Relaxed surfaces of MgNiSi (Pnma)

Miller indices refer to the conventional cell with roughly a = 6.3 Å, b = 3.8 Å, c = 7.0 Å. A slab's termination, or an adsorbate's site, needn't be the most stable one. Unless it was free, the lattice is the bulk crystal's, which may come from another functional.

A (112) slab (20 Mg, 20 Ni and 20 Si atoms), relaxed in r2SCAN:
60
Lattice="7.4825 0 0 -3.2969 9.4976 0 0 0 25.1896" pbc="T T F"
Si 2.542 5.206 7.437
Ni 4.4 0.03 7.453
Mg 6.302 2.131 7.545
Mg 4.669 6.804 7.538
Si -0.205 7.738 7.511
Mg 1.498 0.38 8.033
Ni 1.804 3.159 7.994
Ni 4.36 4.072 8.048
Mg -0.122 5.016 8.061
Si 3.678 1.96 8.285
Si 3.125 9.024 8.253
Ni 1.779 7.105 8.459
Ni -0.928 7.119 9.612
Si 0.433 2.823 9.717
Si 5.242 5.249 9.764
Mg 2.599 4.456 10.045
Mg 0.946 9.226 9.963
Ni 7.187 0.686 10.219
Ni 2.382 1.682 10.28
Mg 5.29 2.637 10.505
Mg 3.634 7.444 10.461
Si 1.025 6.606 10.644
Si -1.679 9.039 10.721
Ni -0.31 4.718 10.905
Ni 4.485 4.785 11.919
Si 5.871 0.462 12.109
Si 3.157 2.893 12.163
Mg 0.562 2.073 12.321
Mg -1.139 6.85 12.318
Ni 1.789 7.823 12.535
Ni -2.993 8.797 12.655
Mg 3.232 0.272 12.872
Mg 1.531 5.05 12.868
Si -1.065 4.229 13.027
Si 3.704 6.66 13.081
Ni 5.091 2.338 13.27
Ni 2.403 2.404 14.285
Si 1.068 0.516 14.546
Si 0.475 7.581 14.469
Mg 4.285 4.485 14.685
Mg 2.645 9.176 14.728
Ni -0.289 5.44 14.91
Ni 2.388 6.436 14.97
Mg -0.506 2.667 15.145
Mg -2.15 7.394 15.226
Si 4.334 1.873 15.426
Si 1.66 4.299 15.472
Ni 3.02 0.004 15.578
Ni 0.314 0.018 16.731
Si -1.585 5.163 16.905
Si 3.154 7.596 16.937
Mg 2.215 2.107 17.129
Ni 5.215 3.05 17.142
Ni 0.289 3.964 17.196
Mg 0.595 6.742 17.157
Mg 3.274 4.991 17.645
Mg 4.906 0.318 17.652
Ni -2.307 7.093 17.737
Si -0.999 8.882 17.679
Si -0.449 1.916 17.753
